Relaxed point defects in LaBiO3 (R3c)

Each is one defect in a periodic cell, named by the atoms that it adds and removes. Nearby atoms may have rearranged, and its site needn't be the most stable one. Unless it was free, the lattice is the bulk crystal's, which may come from another functional.

Pb in place of one La atom (Bi26La25O78Pb, charge -1), loosely relaxed in r2SCAN:
130
Lattice="-12.686 3.6621 -4.9161 -9.5145 -9.1553 4.9161 -3.1715 12.8175 4.9161" pbc="T T T"
O -13.562 2.194 -3.117
O -10.985 3.643 -3.119
O -13.528 5.152 -3.12
La -15.852 1.833 -2.545
La -9.527 1.84 -2.546
La -12.697 7.316 -2.546
Bi -12.691 3.664 -1.726
O -14.97 0.408 -0.664
O -8.617 0.405 -0.665
O -17.552 1.766 -0.666
O -11.197 1.759 -0.679
O -15.093 3.321 -0.677
O -8.734 3.318 -0.667
O -11.788 5.913 -0.678
O -14.372 7.265 -0.667
O -11.909 8.822 -0.667
O -20.667 -3.513 -0.641
O -18.176 -2.139 -0.64
O -2.489 0.348 -0.643
O -4.926 1.82 -0.64
O -14.978 11.314 -0.637
O -14.917 14.157 -0.637
La -19.038 0.001 -0.064
La -12.692 0.005 -0.072
La -6.344 0.002 -0.064
La -15.862 5.495 -0.073
La -9.52 5.495 -0.075
La -12.693 10.993 -0.064
Bi -12.689 -3.666 0.79
Bi -19.046 -3.628 0.805
Bi -15.867 1.839 0.782
Bi -9.525 1.827 0.78
Bi -3.2 1.809 0.804
Bi -19.042 7.327 0.791
Bi -12.685 7.325 0.78
Bi -6.344 7.334 0.792
Bi -15.833 12.814 0.809
O -14.178 -5.56 1.801
O -16.63 -3.992 1.792
O -10.319 -3.998 1.772
O -19.927 -1.411 1.808
O -13.584 -1.426 1.792
O -7.244 -1.437 1.804
O -11.009 -0.062 1.793
O -4.678 -0.064 1.808
O -17.356 -0.041 1.808
O -19.836 1.5 1.803
O -13.481 1.489 1.797
O -7.155 1.48 1.808
O -16.761 4.068 1.794
O -10.413 4.071 1.797
O -4.092 4.085 1.789
O -20.518 5.44 1.771
O -14.185 5.434 1.797
O -7.839 5.436 1.79
O -16.656 6.982 1.792
O -10.309 6.986 1.793
O -3.962 6.992 1.804
O -19.938 9.563 1.802
O -13.569 9.552 1.809
O -7.242 9.554 1.773
O -17.357 10.903 1.791
O -10.999 10.931 1.802
O -13.472 12.467 1.809
La -15.866 -1.825 2.383
La -9.526 -1.844 2.386
La -19.047 3.68 2.385
La -12.693 3.664 2.399
La -6.351 3.661 2.381
La -15.86 9.156 2.38
La -9.504 9.159 2.385
Bi -9.519 5.499 3.249
Bi -15.86 -5.485 3.256
Bi -9.521 -5.517 3.251
Bi -19.039 0.014 3.258
Bi -12.691 -0.001 3.25
Bi -6.358 -0.006 3.257
Bi -22.231 5.504 3.254
Bi -15.869 5.494 3.25
Bi -3.185 5.495 3.256
Bi -19.033 10.982 3.256
Bi -12.681 10.983 3.257
Bi -6.329 11.006 3.254
O -15.07 -0.342 4.247
O -8.033 3.61 4.245
O -14.973 7.727 4.246
O -17.545 9.091 4.249
O -11.907 -5.86 4.266
O -8.633 -3.271 4.257
O -14.963 -3.247 4.252
O -17.548 -1.885 4.253
O -11.21 -1.9 4.25
O -8.736 -0.351 4.253
O -18.15 2.248 4.253
O -11.802 2.235 4.259
O -5.454 2.238 4.252
O -20.732 3.621 4.256
O -14.376 3.611 4.259
O -11.898 5.149 4.258
O -18.255 5.163 4.253
O -5.569 5.154 4.25
O -21.334 7.746 4.27
O -8.612 7.732 4.252
O -11.193 9.098 4.252
O -4.837 9.114 4.271
O -15.075 10.646 4.251
O -8.717 10.647 4.257
La -15.864 1.834 4.842
La -9.519 1.834 4.842
La -12.693 7.327 4.841
La -12.696 -3.676 4.853
La -19.047 7.341 4.855
La -6.33 7.333 4.855
Bi -9.525 -1.835 5.703
Bi -19.039 3.672 5.703
Bi -12.689 3.665 5.736
Bi -9.512 9.156 5.703
O -11.013 -3.73 6.711
O -10.401 0.404 6.7
O -14.171 1.769 6.703
O -16.666 3.312 6.699
O -10.313 3.336 6.698
O -19.935 5.907 6.714
O -13.598 5.892 6.699
O -11.015 7.277 6.698
O -7.131 8.817 6.713
La -12.674 0 7.333
La -15.876 5.482 7.329
La -9.526 5.511 7.33
Pb -12.69 3.665 9.722

Pb in place of one La atom (Bi26La25O78Pb, atomic moments summing to 0.9 μB), relaxed in r2SCAN:
130
Lattice="-12.686 3.6621 -4.9161 -9.5145 -9.1553 4.9161 -3.1715 12.8175 4.9161" pbc="T T T"
O -13.573 2.248 -3.128
O -11.012 3.603 -3.128
O -13.467 5.144 -3.13
La -15.868 1.84 -2.536
La -9.511 1.821 -2.536
La -12.675 7.335 -2.537
Bi -12.683 3.663 -1.668
O -18.265 -2.184 -0.662
O -14.958 0.409 -0.673
O -8.615 0.403 -0.664
O -17.544 1.773 -0.665
O -11.198 1.775 -0.669
O -4.831 1.758 -0.661
O -15.069 3.322 -0.67
O -8.726 3.323 -0.673
O -11.789 5.9 -0.671
O -14.368 7.264 -0.674
O -11.894 8.819 -0.668
O -14.958 11.424 -0.661
O -20.732 -3.706 -0.641
O -2.275 0.382 -0.643
O -15.046 14.322 -0.643
La -19.034 0 -0.068
La -12.681 0 -0.065
La -6.334 -0.003 -0.067
La -15.858 5.495 -0.065
La -9.512 5.499 -0.065
La -12.682 10.997 -0.068
Pb -22.198 -5.489 0.001
Bi -19.034 -3.674 0.8
Bi -12.681 -3.661 0.791
Bi -15.854 1.833 0.784
Bi -9.511 1.834 0.784
Bi -3.151 1.837 0.799
Bi -19.029 7.326 0.791
Bi -12.684 7.327 0.783
Bi -6.34 7.329 0.792
Bi -15.865 12.836 0.799
O -14.173 -5.553 1.796
O -16.65 -4.011 1.806
O -10.309 -4.005 1.795
O -19.914 -1.432 1.802
O -13.575 -1.429 1.798
O -7.229 -1.428 1.802
O -17.342 -0.059 1.792
O -10.996 -0.057 1.797
O -4.658 -0.05 1.802
O -19.821 1.488 1.801
O -13.478 1.489 1.8
O -7.134 1.493 1.796
O -16.75 4.063 1.799
O -10.403 4.065 1.799
O -4.053 4.069 1.806
O -20.514 5.442 1.796
O -14.173 5.438 1.797
O -7.83 5.438 1.796
O -16.651 6.983 1.799
O -10.308 6.988 1.8
O -3.959 6.986 1.799
O -19.924 9.562 1.798
O -13.579 9.558 1.794
O -7.228 9.556 1.796
O -17.352 10.935 1.802
O -11.002 10.931 1.799
O -13.482 12.475 1.804
La -15.854 -1.833 2.388
La -9.511 -1.839 2.392
La -19.036 3.669 2.393
La -12.684 3.664 2.407
La -6.339 3.668 2.389
La -15.861 9.158 2.388
La -9.504 9.162 2.393
Bi -9.526 -5.518 3.246
Bi -6.312 10.99 3.247
Bi -15.853 -5.499 3.252
Bi -19.022 0.002 3.252
Bi -12.681 0.001 3.252
Bi -6.345 0.005 3.254
Bi -22.215 5.519 3.251
Bi -15.856 5.492 3.253
Bi -9.515 5.495 3.252
Bi -3.165 5.5 3.251
Bi -19.035 10.989 3.251
Bi -12.686 10.982 3.252
O -15.064 -0.348 4.248
O -8.022 3.61 4.249
O -14.968 7.733 4.248
O -11.894 -5.837 4.254
O -14.963 -3.265 4.258
O -8.626 -3.263 4.266
O -17.539 -1.886 4.256
O -11.199 -1.886 4.258
O -8.718 -0.345 4.256
O -18.139 2.234 4.258
O -11.797 2.233 4.268
O -5.449 2.238 4.255
O -20.71 3.613 4.267
O -14.368 3.614 4.268
O -11.889 5.148 4.263
O -18.235 5.154 4.258
O -5.543 5.155 4.256
O -21.307 7.732 4.256
O -8.617 7.728 4.258
O -17.547 9.106 4.257
O -11.194 9.106 4.258
O -4.852 9.102 4.255
O -15.066 10.644 4.253
O -8.713 10.641 4.266
La -12.683 -3.66 4.848
La -15.855 1.833 4.839
La -9.514 1.834 4.845
La -19.027 7.327 4.848
La -12.685 7.326 4.837
La -6.339 7.327 4.847
Bi -9.514 -1.824 5.712
Bi -19.022 3.664 5.713
Bi -12.685 3.665 5.739
Bi -9.513 9.154 5.713
O -11 -3.716 6.712
O -10.413 0.413 6.715
O -14.176 1.753 6.682
O -16.635 3.323 6.714
O -10.28 3.33 6.689
O -19.918 5.894 6.715
O -13.597 5.914 6.682
O -11.007 7.253 6.709
O -7.136 8.816 6.714
La -12.688 0.007 7.297
La -15.852 5.496 7.296
La -9.515 5.491 7.298

Be in place of one Bi atom (BeBi11La12O36, charge -1), loosely relaxed in r2SCAN:
60
Lattice="-3.1715 1.8311 -9.8322 -6.343 -7.3243 -4.9161 -9.5145 5.4932 0" pbc="T T T"
La -9.446 -5.489 -14.57
O -16.945 0.015 -13.254
O -13.534 -1.387 -12.928
O -10.478 -4.148 -12.691
La -15.887 -1.764 -12.299
La -9.52 -1.986 -12.249
Bi -12.68 0.002 -11.473
O -11.216 -1.832 -10.456
O -14.44 3.575 -10.46
O -8.639 -3.184 -10.372
O -14.935 -0.363 -10.427
O -8.705 -0.344 -10.438
O -11.852 2.269 -10.412
O -11.986 5.17 -10.445
La -12.614 -3.682 -9.916
La -6.423 -3.725 -9.884
La -9.518 1.837 -9.928
Bi -6.379 3.613 -9.057
Bi -9.533 -1.804 -8.967
Bi -12.758 3.66 -9.011
O -10.44 0.486 -8.1
O -14.212 1.801 -8.063
O -7.847 1.761 -8.121
O -7.193 -5.141 -8.009
O -10.977 -3.746 -8.014
O -13.389 -2.16 -8.033
O -7.224 -2.246 -7.992
O -10.305 3.379 -8.05
O -4.238 0.561 -7.948
La -6.476 -0.078 -7.495
La -12.685 0.054 -7.493
Be -4.423 1.825 -7.048
Bi -12.649 -3.642 -6.581
Bi -9.606 1.894 -6.604
Bi -6.335 -3.724 -6.546
O -5.43 1.601 -5.833
O -11.877 1.652 -5.762
O -11.658 -1.303 -5.675
O -8.703 -4.009 -5.57
O -5.475 -1.438 -5.595
O -8.003 -0.064 -5.581
O -14.364 0 -5.584
O -8.55 4.019 -5.53
O -11.084 5.4 -5.499
La -9.468 -1.845 -4.967
La -12.668 3.747 -5.006
Bi -12.64 -0.031 -4.166
Bi -6.351 -0.12 -4.12
Bi -9.446 5.434 -4.074
O -4.126 -3.251 -3.08
O -7.66 -1.826 -3.12
O -3.991 -0.35 -3.096
O -10.237 -0.335 -3.108
O -7.215 2.243 -3.061
O -11.023 3.544 -3.136
La -3.133 1.802 -2.546
La -9.508 1.853 -2.484
Bi -3.191 -1.869 -1.665
O -2.231 0.439 -0.651
O -4.862 1.767 -0.714

Be in place of one Bi atom (BeBi11La12O36, charge +1), loosely relaxed in r2SCAN:
60
Lattice="-3.1715 1.8311 -9.8322 -6.343 -7.3243 -4.9161 -9.5145 5.4932 0" pbc="T T T"
Bi -12.784 -3.569 -14.049
O -13.593 -1.357 -13.07
O -10.056 -4.379 -12.766
La -9.475 -2.122 -12.345
La -15.847 -1.75 -12.331
Bi -12.593 0.014 -11.606
O -8.446 -6.07 -11.471
Bi -6.393 -0.044 -11.502
O -11.181 -1.944 -10.597
O -14.943 -0.329 -10.491
O -8.752 -0.259 -10.495
O -11.785 2.261 -10.544
O -14.386 3.603 -10.481
O -11.872 5.217 -10.473
O -8.529 -3.079 -10.403
La -9.548 1.889 -9.893
La -6.374 -3.684 -9.839
Bi -9.527 -1.748 -9.062
Bi -15.543 -1.816 -9.004
Bi -12.718 3.74 -9.044
O -13.457 -2.053 -8.153
O -11.005 -3.755 -8.146
O -4.143 0.352 -8.146
O -7.147 -5.183 -7.993
O -10.42 0.558 -8.004
O -7.792 1.881 -8
O -10.248 3.452 -8.006
O -7.212 -2.204 -7.934
O -14.185 1.821 -7.949
La -6.345 -0.001 -7.457
La -12.658 0.087 -7.414
Be -3.813 1.546 -6.989
Bi -12.683 -3.629 -6.705
Bi -9.451 1.953 -6.576
Bi -6.378 -3.675 -6.529
O -5.105 1.478 -5.873
O -8.781 -3.982 -5.705
O -8.528 4.156 -5.707
O -11.275 5.574 -5.685
O -11.759 -1.368 -5.625
O -7.963 0.044 -5.591
O -5.497 -1.495 -5.538
O -11.928 1.499 -5.459
O -14.375 -0.135 -5.431
La -6.143 3.475 -5.155
La -9.499 -1.779 -5.109
La -3.207 -1.767 -4.964
Bi -6.385 -0.184 -4.065
Bi -12.638 0.031 -4.111
O -7.695 -1.925 -3.259
O -10.208 -0.306 -3.211
O -7.26 2.322 -3.228
O -4.056 -3.337 -3.124
O -4.021 -0.395 -3.119
O -11.031 3.631 -3.149
La -3.137 1.807 -2.669
La -9.519 1.868 -2.539
O -2.372 0.442 -0.712
O -4.904 1.86 -0.696
La -0.181 0.007 -0.046

Be in place of one Bi atom (BeBi11La12O36, charge +3), loosely relaxed in r2SCAN:
60
Lattice="-3.1715 1.8311 -9.8322 -6.343 -7.3243 -4.9161 -9.5145 5.4932 0" pbc="T T T"
O -13.72 -1.483 -13.006
O -9.832 -4.298 -12.916
La -9.534 -1.953 -12.536
O -16.686 0.751 -12.514
La -16 -1.719 -12.252
Be -8.748 -4.718 -11.83
Bi -12.645 -0.314 -11.54
O -11.377 -2.008 -10.767
O -8.88 -0.502 -10.67
O -8.683 -3.525 -10.616
O -14.834 -0.454 -10.359
O -14.431 3.737 -10.418
O -11.918 2.29 -10.343
O -11.881 5.292 -10.244
La -15.803 1.748 -10.062
La -9.619 1.717 -9.917
Bi -9.508 -1.989 -9.187
Bi -6.509 3.595 -9.18
Bi -15.62 -1.855 -8.891
Bi -12.7 3.661 -8.943
O -7.308 -2.168 -8.175
O -7.178 -5.136 -8.072
O -11.081 -3.806 -8.118
O -10.447 0.353 -8.055
O -14.204 1.836 -8.058
O -7.916 1.751 -8.139
O -13.566 -2.166 -8.003
O -10.46 3.352 -7.954
La -12.716 0.056 -7.466
La -6.509 0.002 -7.424
Bi -6.429 -3.602 -6.688
O -2.525 0.901 -6.648
Bi -9.594 1.839 -6.588
O -8.881 -4.114 -5.742
O -8.119 -0.235 -5.704
O -5.477 -1.454 -5.648
O -5.805 1.371 -5.623
O -11.865 1.578 -5.603
O -8.74 4.055 -5.567
O -11.944 -1.35 -5.506
O -14.339 0.121 -5.472
O -11.328 5.753 -5.487
La -9.633 -1.932 -5.101
La -15.811 -1.657 -5.058
La -3.212 -1.707 -5.035
La -6.398 3.497 -5.04
Bi -6.464 -0.111 -4.171
Bi -12.604 0.166 -4.132
O -7.954 -2.053 -3.332
O -3.922 -3.536 -3.189
O -4.078 -0.451 -3.181
O -10.713 -0.117 -3.203
O -11.051 3.667 -3.09
O -7.342 2.203 -3.046
La -3.166 1.752 -2.731
La -9.624 1.868 -2.421
Bi -6.359 3.554 -1.675
Bi -3.168 -1.82 -1.641
O -4.938 1.642 -0.753
O -2.281 0.254 -0.667

Be in place of one Bi atom (BeBi11La12O36, atomic moments summing to 0.9 μB), loosely relaxed in r2SCAN:
60
Lattice="-3.1715 1.8311 -9.8322 -6.343 -7.3243 -4.9161 -9.5145 5.4932 0" pbc="T T T"
La -9.454 -5.46 -14.567
O -16.895 0.221 -13.115
O -13.559 -1.393 -12.953
O -10.484 -4.125 -12.714
La -15.896 -1.745 -12.292
La -9.521 -1.998 -12.247
Bi -12.733 -0.016 -11.48
Bi -6.325 -0.047 -11.471
O -11.264 -1.785 -10.48
O -8.719 -0.359 -10.471
O -8.691 -3.201 -10.365
O -14.897 -0.355 -10.427
O -11.882 2.275 -10.42
O -14.446 3.623 -10.427
O -11.96 5.197 -10.404
La -12.615 -3.682 -9.929
La -6.448 -3.714 -9.923
La -9.554 1.815 -9.945
Bi -6.403 3.597 -9.1
Bi -15.77 -1.878 -8.987
Bi -9.546 -1.799 -8.974
Bi -12.755 3.665 -8.993
O -10.464 0.508 -8.087
O -7.858 1.733 -8.126
O -14.216 1.798 -8.065
O -7.2 -5.147 -8.044
O -10.976 -3.761 -8.035
O -13.392 -2.167 -8.028
O -7.238 -2.241 -8.018
O -10.295 3.392 -8.046
O -4.184 0.578 -7.935
La -6.437 -0.088 -7.491
La -12.7 0.033 -7.499
Be -4.414 1.846 -7.053
Bi -12.647 -3.667 -6.596
Bi -6.349 -3.722 -6.579
Bi -9.54 1.896 -6.625
O -5.448 1.618 -5.872
O -11.681 -1.302 -5.661
O -8.752 -4.039 -5.62
O -5.471 -1.456 -5.585
O -8.017 -0.077 -5.604
O -14.352 0.019 -5.562
O -11.88 1.608 -5.648
O -8.543 4.049 -5.567
O -11.077 5.431 -5.497
La -9.484 -1.872 -4.997
La -12.647 3.785 -5.008
Bi -12.599 0.043 -4.183
Bi -6.393 -0.148 -4.121
O -7.704 -1.815 -3.173
O -4.007 -0.435 -3.117
O -10.421 -0.287 -3.121
O -7.244 2.245 -3.066
O -11.009 3.579 -3.12
O -4.003 -3.458 -3.036
La -3.146 1.772 -2.591
La -9.523 1.869 -2.463
O -4.869 1.707 -0.756
O -2.232 0.383 -0.67

Be in place of one Bi atom (BeBi11La12O36, charge +2, atomic moments summing to 0.9 μB), loosely relaxed in r2SCAN:
60
Lattice="-3.1715 1.8311 -9.8322 -6.343 -7.3243 -4.9161 -9.5145 5.4932 0" pbc="T T T"
Bi -12.765 -3.598 -14.066
O -13.506 -1.353 -13.057
O -10.165 -4.291 -12.901
La -15.696 -1.792 -12.384
La -9.445 -2.113 -12.326
Bi -12.578 0.042 -11.578
Bi -6.386 -0.017 -11.454
O -11.163 -1.939 -10.604
O -14.992 -0.309 -10.532
O -8.726 -0.322 -10.472
O -11.748 2.289 -10.52
O -14.366 3.597 -10.47
O -11.855 5.229 -10.48
O -8.57 -3.225 -10.374
La -9.509 1.847 -9.852
La -6.348 -3.658 -9.776
Bi -9.535 -1.817 -9.054
Bi -12.667 3.739 -9.054
Bi -15.466 -1.808 -8.995
O -13.481 -2.002 -8.177
O -4.176 0.439 -8.218
O -11.016 -3.764 -8.149
O -7.783 1.853 -7.995
O -10.24 3.454 -7.964
O -7.078 -5.233 -7.928
O -7.229 -2.256 -7.895
O -10.388 0.544 -7.944
O -14.151 1.854 -7.878
La -6.365 -0.048 -7.427
La -12.634 0.113 -7.355
Be -4.024 1.676 -7.134
O -2.237 1.2 -6.765
Bi -6.373 -3.701 -6.468
Bi -9.41 1.941 -6.542
O -5.142 1.555 -5.979
O -11.435 5.76 -5.827
O -8.775 -4 -5.714
O -8.484 4.189 -5.748
O -11.773 -1.417 -5.574
O -7.961 0.032 -5.582
O -5.499 -1.483 -5.493
O -14.331 -0.137 -5.408
O -11.869 1.467 -5.388
La -6.136 3.488 -5.176
La -9.486 -1.793 -5.121
La -3.241 -1.85 -4.894
Bi -12.6 -0.002 -4.064
Bi -6.425 -0.203 -4.008
O -7.304 2.352 -3.266
O -7.666 -1.894 -3.235
O -10.195 -0.315 -3.204
O -4.027 -3.339 -3.102
O -4.036 -0.408 -3.105
O -11.038 3.677 -3.124
La -3.119 1.8 -2.681
La -9.549 1.88 -2.54
Bi -6.34 3.636 -1.775
O -2.424 0.433 -0.751
O -4.949 1.878 -0.693
La -0.187 0.018 -0.166

Co in place of one Bi atom (Bi11CoLa12O36, atomic moments summing to 3.8 μB), loosely relaxed in r2SCAN:
60
Lattice="-3.1715 1.8311 -9.8322 -6.343 -7.3243 -4.9161 -9.5145 5.4932 0" pbc="T T T"
Bi -12.729 -3.618 -14.041
O -10.481 -3.995 -13.049
O -13.618 -1.338 -13.012
O -17.751 -0.092 -12.679
La -9.496 -1.982 -12.29
La -15.989 -1.722 -12.31
Bi -12.756 -0.004 -11.502
Bi -6.346 -0.037 -11.422
O -11.222 -1.864 -10.509
O -15.003 -0.313 -10.507
O -11.793 2.255 -10.486
O -14.393 3.533 -10.491
O -11.895 5.165 -10.491
O -8.697 -3.254 -10.386
O -8.734 -0.332 -10.449
La -6.438 -3.687 -9.865
La -9.532 1.849 -9.863
Bi -15.732 -1.888 -9.031
Bi -9.548 -1.812 -8.998
Bi -12.75 3.692 -9.047
O -4.249 0.384 -8.269
O -10.981 -3.738 -8.076
O -13.374 -2.145 -8.089
O -7.202 -5.128 -7.996
O -7.197 -2.173 -7.97
O -10.43 0.508 -7.966
O -14.211 1.792 -7.993
O -7.818 1.799 -7.959
O -10.259 3.415 -8.008
La -12.686 0.028 -7.412
La -6.353 -0.005 -7.377
Co -3.567 1.791 -7.022
Bi -9.493 1.957 -6.55
Bi -6.383 -3.681 -6.548
O -4.949 1.605 -5.819
O -8.807 -3.964 -5.667
O -11.787 -1.384 -5.577
O -8.489 4.108 -5.625
O -5.492 -1.429 -5.498
O -14.377 -0.07 -5.507
O -7.966 0.06 -5.482
O -11.927 1.51 -5.465
O -11.099 5.36 -5.481
La -9.538 -1.785 -5.038
La -6.199 3.577 -5.049
La -3.153 -1.762 -4.916
Bi -12.679 0.047 -4.096
Bi -6.427 -0.226 -3.944
O -7.709 -1.882 -3.185
O -7.213 2.249 -3.164
O -4.011 -0.447 -3.066
O -10.261 -0.32 -3.148
O -4.035 -3.338 -3.038
O -10.981 3.626 -3.04
La -3.183 1.776 -2.658
La -9.492 1.84 -2.519
Bi -6.314 3.644 -1.712
O -2.333 0.446 -0.751
O -4.906 1.738 -0.785
La -0.087 0.007 -0.145

Co in place of one Bi atom (Bi11CoLa12O36, charge +2, atomic moments summing to 2 μB), loosely relaxed in r2SCAN:
60
Lattice="-3.1715 1.8311 -9.8322 -6.343 -7.3243 -4.9161 -9.5145 5.4932 0" pbc="T T T"
Bi -12.744 -3.58 -14.217
O -13.662 -1.32 -13.11
O -17.576 -0.079 -12.71
O -10.405 -4.488 -12.617
La -15.897 -1.686 -12.373
La -9.477 -2.118 -12.275
Bi -12.65 -0.057 -11.617
O -11.222 -1.998 -10.586
O -8.83 -0.387 -10.503
O -14.98 -0.327 -10.506
O -14.364 3.607 -10.485
O -11.839 5.14 -10.453
O -11.767 2.2 -10.444
O -8.649 -3.288 -10.33
La -6.385 -3.65 -9.879
La -9.505 1.779 -9.834
La -12.656 7.279 -9.771
Bi -9.573 -1.856 -9.014
Bi -15.471 -1.81 -8.967
Bi -12.691 3.636 -9.041
O -11.015 -3.824 -8.221
O -7.045 -5.098 -8.054
O -13.474 -2.025 -8.148
O -7.195 -2.12 -7.97
O -3.875 0.002 -7.879
O -10.385 0.514 -7.939
O -7.82 1.92 -7.943
O -14.086 1.993 -7.94
O -10.511 3.442 -7.876
La -6.309 0.021 -7.369
La -12.642 0.136 -7.374
Co -3.323 1.508 -6.691
Bi -6.431 -3.622 -6.534
Bi -9.502 1.965 -6.503
O -8.828 -3.934 -5.854
O -5.025 1.389 -5.721
O -8.608 4.161 -5.688
O -11.804 -1.325 -5.62
O -7.916 0.057 -5.555
O -5.547 -1.51 -5.468
O -2.394 0.615 -5.487
O -11.945 1.568 -5.483
O -14.425 -0.028 -5.386
La -6.16 3.427 -5.222
La -9.553 -1.736 -5.136
La -3.227 -1.697 -5.002
Bi -12.669 0.1 -4.084
Bi -6.441 -0.28 -3.953
O -7.713 -2.046 -3.276
O -7.286 2.347 -3.255
O -10.118 -0.306 -3.194
O -11.06 3.624 -3.157
O -4.085 -3.335 -3.056
O -4.043 -0.424 -3.097
La -3.064 1.743 -2.888
La -9.527 1.883 -2.526
Bi -6.279 3.608 -1.812
Bi -3.176 -1.855 -1.671
O -2.212 0.465 -0.758
O -4.93 1.764 -0.771

Co in place of one Bi atom (Bi11CoLa12O36, charge +4), loosely relaxed in r2SCAN:
60
Lattice="-3.1715 1.8311 -9.8322 -6.343 -7.3243 -4.9161 -9.5145 5.4932 0" pbc="T T T"
Bi -12.678 -3.593 -14.02
O -13.62 -1.297 -13.109
O -17.81 -0.275 -12.737
La -9.36 -2.057 -12.444
La -15.865 -1.663 -12.36
O -10.459 -4.482 -12.167
Bi -12.547 -0.133 -11.564
Bi -6.292 -0.081 -11.402
O -11.245 -1.908 -10.695
O -11.653 2.255 -10.576
O -15.075 -0.343 -10.464
O -8.735 -0.292 -10.508
O -14.319 3.511 -10.464
O -11.863 5.194 -10.52
O -8.525 -3.117 -10.449
La -9.394 1.888 -9.927
La -6.368 -3.686 -9.784
La -3.181 1.835 -9.788
Bi -9.569 -1.799 -9.136
Bi -12.55 3.644 -9.133
Bi -15.42 -1.871 -8.961
O -10.967 -3.852 -8.286
O -13.416 -1.985 -8.13
O -10.289 0.61 -8.031
O -10.249 3.5 -8.021
O -7.283 -2.253 -7.853
O -4.074 0.147 -7.936
O -7.666 2.011 -7.949
O -7.075 -5.214 -7.843
O -14.226 1.814 -7.7
La -6.474 -0.052 -7.46
La -12.487 0.188 -7.441
Bi -12.617 -3.669 -6.816
Co -3.476 1.286 -6.781
Bi -9.417 2.069 -6.569
Bi -6.461 -3.687 -6.454
O -8.488 -3.903 -5.692
O -11.899 -1.32 -5.662
O -5.233 1.048 -5.687
O -8.478 4.168 -5.706
O -7.986 0.014 -5.609
O -2.534 0.565 -5.51
O -11.915 1.529 -5.478
O -5.71 -1.889 -5.394
La -6.044 3.349 -5.321
La -9.532 -1.766 -5.138
O -5.709 -4.966 -4.963
La -3.284 -1.778 -4.899
Bi -6.434 -0.184 -4.05
Bi -12.416 0.095 -4.002
O -10.362 -0.201 -3.313
O -7.233 2.31 -3.335
O -7.808 -1.934 -3.237
O -11.03 3.662 -3.143
O -3.903 -3.363 -3.013
O -4.075 -0.475 -2.992
La -3.09 1.676 -2.728
La -9.499 1.906 -2.582
O -4.696 1.897 -0.737
O -2.239 0.389 -0.531

Co in place of one Bi atom (Bi11CoLa12O36, charge -2, atomic moments summing to 2 μB), loosely relaxed in r2SCAN:
60
Lattice="-3.1715 1.8311 -9.8322 -6.343 -7.3243 -4.9161 -9.5145 5.4932 0" pbc="T T T"
O -16.885 -0.081 -13.383
O -10.188 -3.901 -13.086
O -13.555 -1.454 -12.895
La -9.464 -1.865 -12.267
La -15.887 -1.8 -12.247
Bi -12.69 -0.023 -11.447
O -11.84 2.224 -10.461
O -14.423 3.562 -10.499
O -11.945 5.11 -10.521
O -8.635 -3.183 -10.378
O -11.209 -1.864 -10.434
O -14.993 -0.38 -10.391
O -8.704 -0.309 -10.413
La -6.418 -3.709 -9.884
La -9.521 1.876 -9.923
La -12.621 7.288 -9.742
Bi -9.527 -1.797 -8.964
Bi -6.336 3.56 -9.04
Bi -12.794 3.689 -9.018
O -4.224 0.352 -8.137
O -10.427 0.488 -8.112
O -14.224 1.816 -8.074
O -7.811 1.805 -8.111
O -7.213 -5.113 -8.022
O -11.008 -3.718 -8.001
O -13.423 -2.173 -8.014
O -7.187 -2.212 -7.973
O -10.292 3.372 -8.036
La -9.503 -5.49 -7.485
La -12.702 0.062 -7.53
La -6.413 -0.028 -7.434
Co -4.368 2.11 -6.943
Bi -9.64 1.874 -6.585
Bi -6.374 -3.711 -6.536
Bi -12.677 -3.63 -6.54
O -11.86 1.67 -5.794
O -11.635 -1.29 -5.713
O -14.316 -0.055 -5.692
O -8.707 -3.987 -5.647
O -5.495 -1.467 -5.53
O -8.044 -0.065 -5.511
O -5.515 1.453 -5.548
O -11.131 5.433 -5.466
O -8.612 3.991 -5.444
La -3.168 -1.755 -4.981
La -9.478 -1.874 -4.946
La -6.324 3.637 -4.944
Bi -12.661 -0.089 -4.207
Bi -6.36 -0.078 -4.079
Bi -9.505 5.432 -4.018
O -4.072 -3.208 -3.093
O -7.776 -1.869 -3.077
O -10.323 -0.391 -3.072
O -3.974 -0.341 -3.077
O -10.999 3.559 -3.109
O -7.201 2.219 -3.022
La -9.511 1.794 -2.501
Bi -3.154 -1.829 -1.638
O -2.247 0.418 -0.709
O -4.846 1.785 -0.699

Co in place of one Bi atom (Bi11CoLa12O36, charge -4), loosely relaxed in r2SCAN:
60
Lattice="-3.1715 1.8311 -9.8322 -6.343 -7.3243 -4.9161 -9.5145 5.4932 0" pbc="T T T"
O -16.87 -0.152 -13.397
O -9.985 -3.878 -13.11
O -13.506 -1.431 -12.834
La -15.832 -1.839 -12.275
La -9.501 -1.841 -12.18
Bi -6.302 -0.017 -11.452
Bi -12.678 0.066 -11.4
O -11.726 2.163 -10.668
O -14.378 3.451 -10.588
O -11.923 5.043 -10.586
O -15.089 -0.383 -10.424
O -8.579 -0.33 -10.353
O -8.685 -3.195 -10.311
O -11.156 -1.642 -10.276
La -9.517 1.821 -9.952
La -6.439 -3.727 -9.896
La -12.608 -3.571 -9.871
La -12.63 7.217 -9.678
Bi -12.79 3.602 -9.07
Bi -9.467 -1.785 -8.859
Bi -6.293 3.322 -8.647
O -4.147 0.009 -8.29
O -14.202 1.732 -8.169
O -13.497 -2.112 -8.093
O -10.431 0.476 -8.068
O -7.849 1.76 -8.076
O -10.248 3.337 -8.057
O -7.248 -5.104 -8.025
O -10.988 -3.634 -7.996
O -7.047 -2.16 -8.014
La -12.716 0.011 -7.535
La -6.278 0.025 -7.37
La -9.543 -5.454 -7.273
Co -4.713 2.522 -6.987
Bi -6.4 -3.704 -6.559
Bi -9.672 1.87 -6.56
O -8.572 -3.801 -5.792
O -11.908 1.671 -5.767
O -11.616 -1.268 -5.685
O -14.327 -0.149 -5.715
O -5.516 -1.402 -5.477
O -5.471 1.51 -5.523
O -8.595 4.006 -5.497
O -11.135 5.338 -5.54
O -8.053 -0.017 -5.443
La -3.202 -1.747 -4.958
La -9.47 -1.887 -4.886
Bi -12.712 -0.112 -4.212
Bi -6.356 0.047 -4.055
Bi -9.515 5.429 -4.059
O -7.259 2.304 -3.166
O -4.122 -3.206 -3.065
O -10.37 -0.388 -3.081
O -11.007 3.523 -3.144
O -7.781 -1.816 -2.996
O -3.926 -0.344 -3.034
La -9.513 1.777 -2.584
Bi -6.388 3.61 -1.64
O -5.21 1.771 -1.018
O -2.249 0.349 -0.638
